Relaxed structures: Fm-3m Pt(100) on Imma SiB3(110)

6 cells of Pt(100) on 1 of SiB3(110), with [03-1] along [001]; the film is strained by +4.5% and −3.8% in the plane and −0.2% along its normal. The learned potential PET-MAD placed the film on the substrate, for up to three pairs of terminations. DFT then relaxed up to 6 Å on each side of the interface, with the rest of the substrate held and the rest of the film rigid, and the same atoms of each slab alone.

The interface (84 B, 36 Pt and 28 Si atoms), relaxed in r2SCAN+rVV10:
148
Lattice="6.1996 0 0 -3.0998 7.5344 0 0 0 48" pbc="T T F"
B 3.101 1.928 6.622
B 3.935 0.555 6.85
B 2.316 0.528 6.856
Si 0.012 3.077 7.188
B 1.642 1.995 7.486
B 4.574 2.044 7.454
B 3.12 2.974 7.995
B 0.041 7.028 7.972
Si 2.719 4.936 8.067
Si 0.414 5.079 8.157
B 4.592 0.47 8.436
B 1.708 0.424 8.468
Si 3.153 7.031 8.91
B 2.152 1.993 9.216
B 4.097 2.023 9.188
B 3.149 0.516 9.499
B 0.035 4.181 9.967
B -0.953 2.708 10.274
B 0.981 2.669 10.3
Si 3.107 5.145 10.485
B 1.422 4.216 11.043
B -1.384 4.279 10.986
Si 0.409 7.19 11.336
B -0.013 1.797 11.509
B 0.021 5.193 11.49
Si 2.724 7.328 11.617
B 1.388 2.717 12.016
B 4.781 2.771 11.98
Si 3.084 1.88 12.573
B -0.962 4.322 12.705
B 0.963 4.289 12.727
B -0.016 2.831 13.053
B 3.084 6.473 13.42
B 4.062 5.015 13.746
B 2.137 4.982 13.768
Si -0.016 7.424 13.899
B 1.681 6.533 14.493
B -1.712 6.587 14.457
Si -0.394 1.958 14.848
B 3.116 4.119 14.987
B 3.084 7.5 14.961
Si 3.494 2.127 15.101
B 1.712 5.032 15.492
B -1.681 5.086 15.456
Si 0.016 4.195 16.049
B -2.137 6.637 16.181
B 2.137 6.604 16.203
B 3.116 5.146 16.529
B 3.116 1.254 16.896
B -0.963 7.33 17.222
B 0.962 7.297 17.244
Si 0.016 2.204 17.375
B 1.712 1.367 17.933
B 4.519 1.313 17.969
Si 3.494 4.273 18.324
B 3.116 2.28 18.438
B -0.016 6.434 18.463
Si -0.394 4.441 18.577
B -1.419 7.401 18.932
B 1.388 7.347 18.968
Si 3.084 6.51 19.525
B 2.137 1.417 19.657
B 4.062 1.384 19.679
B -0.016 7.461 20.005
B -0.016 3.568 20.372
B 0.963 2.111 20.698
B 5.237 2.077 20.72
Si 3.084 4.519 20.851
B -1.419 3.628 21.445
B 1.388 3.682 21.409
Si -0.394 6.588 21.8
B 0.016 1.214 21.939
B -0.016 4.595 21.913
Si -2.706 6.756 22.053
B 4.812 2.127 22.444
B 1.419 2.182 22.408
Si 3.116 1.29 23.001
B 0.963 3.732 23.133
B -0.962 3.699 23.155
B 0.016 2.241 23.481
B 3.116 5.883 23.848
B 2.137 4.425 24.174
B 4.062 4.392 24.196
Si 0.016 6.834 24.327
B -1.679 5.936 24.913
B 1.712 5.997 24.885
Si 0.379 1.365 25.277
B 3.075 3.537 25.425
B 3.126 6.912 25.366
Si 2.689 1.551 25.522
B -1.724 4.437 25.928
B 1.676 4.506 25.898
Si -0.024 3.6 26.465
B -2.135 6.014 26.613
B 2.163 6.068 26.59
B 3.071 4.571 26.989
B 3.08 0.68 27.304
B -0.937 6.694 27.626
B 1.001 6.785 27.594
Si -0.013 1.694 27.867
B 1.656 0.717 28.374
B 4.495 0.825 28.356
B 3.054 1.711 28.782
Si 2.699 3.661 28.844
B 0.086 5.818 28.784
Si 0.407 3.846 29.159
B -1.358 6.71 29.326
B 1.489 6.842 29.291
Si 3.14 5.92 29.939
B 2.22 0.742 30.025
B 3.94 0.828 30.031
B 0.054 6.772 30.292
Pt -0.078 3.225 31.335
Pt 2.474 4.225 31.339
Pt -1.216 5.707 31.602
Pt 1.764 6.997 31.622
Pt 3.779 2.012 31.739
Pt 1.095 0.863 31.756
Pt 0.756 5.167 33.495
Pt 1.852 2.741 33.599
Pt 4.407 3.962 33.601
Pt 2.921 0.157 33.669
Pt 5.507 1.492 33.697
Pt 3.334 6.462 33.693
Pt 1.082 0.831 35.6
Pt 3.652 2.096 35.604
Pt 0.045 3.358 35.591
Pt 2.587 4.585 35.563
Pt -1.001 5.842 35.566
Pt 1.568 7.091 35.611
Pt 2.873 0.2 37.533
Pt 5.456 1.455 37.533
Pt 1.84 2.711 37.533
Pt 4.423 3.967 37.533
Pt 0.806 5.222 37.533
Pt 3.39 6.478 37.533
Pt 1.066 0.824 39.488
Pt 3.649 2.079 39.488
Pt 0.033 3.335 39.488
Pt 2.616 4.591 39.488
Pt -1 5.847 39.488
Pt 1.583 7.102 39.488
Pt 2.875 0.195 41.396
Pt 5.458 1.451 41.396
Pt 1.842 2.707 41.396
Pt 4.425 3.962 41.396
Pt 0.808 5.218 41.396
Pt 3.392 6.474 41.396

The slab of Imma SiB3(110) alone (84 B and 28 Si atoms), relaxed in r2SCAN+rVV10:
112
Lattice="6.1996 0 0 -3.0998 7.5344 0 0 0 38.4" pbc="T T F"
B 3.101 1.928 7.376
B 2.316 0.528 7.61
B 3.935 0.555 7.604
Si 0.012 3.077 7.942
B 1.642 1.995 8.24
B 4.574 2.044 8.208
B 3.12 2.974 8.749
B 0.041 7.028 8.726
Si 2.719 4.936 8.821
Si 0.414 5.079 8.911
B 1.708 0.424 9.222
B 4.592 0.47 9.19
Si 3.153 7.031 9.664
B 4.097 2.023 9.942
B 2.152 1.993 9.97
B 3.149 0.516 10.253
B 0.035 4.181 10.721
B -0.953 2.708 11.028
B 0.981 2.669 11.054
Si 3.107 5.145 11.239
B -1.384 4.279 11.741
B 1.422 4.216 11.797
Si 0.409 7.19 12.091
B 0.021 5.193 12.244
B -0.013 1.797 12.263
Si 2.724 7.328 12.371
B 4.781 2.771 12.734
B 1.388 2.717 12.77
Si 3.084 1.88 13.328
B -0.962 4.322 13.459
B 0.963 4.289 13.481
B -0.016 2.831 13.807
B 3.084 6.473 14.174
B 2.137 4.982 14.522
B 4.062 5.015 14.5
Si -0.016 7.424 14.653
B 1.681 6.533 15.247
B -1.712 6.587 15.211
Si -0.394 1.958 15.602
B 3.116 4.119 15.741
B 3.084 7.5 15.716
Si 3.494 2.127 15.855
B 1.712 5.032 16.246
B -1.681 5.086 16.21
Si 0.016 4.195 16.803
B -2.137 6.637 16.935
B 2.137 6.604 16.957
B 3.116 5.146 17.283
B 3.116 1.254 17.65
B -0.963 7.33 17.976
B 0.962 7.297 17.998
Si 0.016 2.204 18.129
B 4.519 1.313 18.723
B 1.712 1.367 18.687
Si 3.494 4.273 19.078
B 3.116 2.28 19.192
B -0.016 6.434 19.217
Si -0.394 4.441 19.331
B 1.388 7.347 19.722
B -1.419 7.401 19.686
Si 3.084 6.51 20.279
B 2.137 1.417 20.411
B 4.062 1.384 20.433
B -0.016 7.461 20.759
B -0.016 3.568 21.126
B 0.963 2.111 21.452
B 5.237 2.077 21.474
Si 3.084 4.519 21.605
B -1.419 3.628 22.199
B 1.388 3.682 22.163
Si -0.394 6.588 22.554
B 0.016 1.214 22.693
B -0.016 4.595 22.668
Si -2.706 6.756 22.807
B 4.812 2.127 23.198
B 1.419 2.182 23.162
Si 3.116 1.29 23.755
B -0.962 3.699 23.909
B 0.963 3.732 23.887
B 0.016 2.241 24.235
B 3.116 5.883 24.602
B 2.137 4.425 24.928
B 4.062 4.392 24.95
Si 0.016 6.834 25.081
B 1.712 5.997 25.639
B -1.688 5.946 25.685
Si 0.343 1.398 26.043
B 3.076 3.526 26.173
B 3.105 6.929 26.156
Si 2.661 1.539 26.319
B 1.666 4.496 26.618
B -1.717 4.439 26.692
Si -0.004 3.583 27.224
B -2.159 6.012 27.391
B 2.111 6.045 27.355
B 3.05 4.549 27.712
B 3.051 0.648 28.125
B 0.918 6.724 28.408
B -0.977 6.695 28.451
Si -0.049 1.702 28.767
B 4.5 0.744 29.145
B 1.62 0.707 29.212
Si 2.655 3.602 29.518
B 3.08 1.669 29.648
B -0.009 5.733 29.643
Si 0.335 3.744 29.709
B 1.462 6.725 30.114
B -1.435 6.683 30.187
Si 3.113 5.654 30.316
B 2.306 0.625 30.805
B 3.897 0.646 30.778
B 0.026 6.802 31.04

The strained slab of Fm-3m Pt(100) alone (36 Pt atoms), relaxed in r2SCAN+rVV10:
36
Lattice="6.1996 0 0 -3.0998 7.5344 0 0 0 23.04" pbc="T T F"
Pt 1.03 0.765 6.698
Pt 3.613 2.02 6.698
Pt -0.004 3.276 6.699
Pt 2.581 4.532 6.698
Pt -1.038 5.787 6.698
Pt 1.547 7.043 6.698
Pt 2.837 0.132 8.607
Pt 5.42 1.388 8.607
Pt 1.803 2.644 8.607
Pt 4.386 3.899 8.608
Pt 0.77 5.155 8.606
Pt 3.353 6.411 8.608
Pt 1.025 0.751 10.548
Pt 3.608 2.007 10.548
Pt -0.009 3.263 10.548
Pt 2.574 4.519 10.548
Pt -1.042 5.774 10.548
Pt 1.541 7.03 10.548
Pt 2.83 0.118 12.496
Pt 5.413 1.373 12.496
Pt 1.797 2.629 12.496
Pt 4.38 3.885 12.496
Pt 0.764 5.141 12.496
Pt 3.347 6.396 12.496
Pt 1.023 0.742 14.45
Pt 3.606 1.998 14.45
Pt -0.01 3.253 14.45
Pt 2.573 4.509 14.45
Pt -1.043 5.765 14.45
Pt 1.54 7.021 14.45
Pt 2.832 0.113 16.358
Pt 5.415 1.369 16.358
Pt 1.799 2.625 16.358
Pt 4.382 3.881 16.358
Pt 0.765 5.136 16.358
Pt 3.349 6.392 16.358
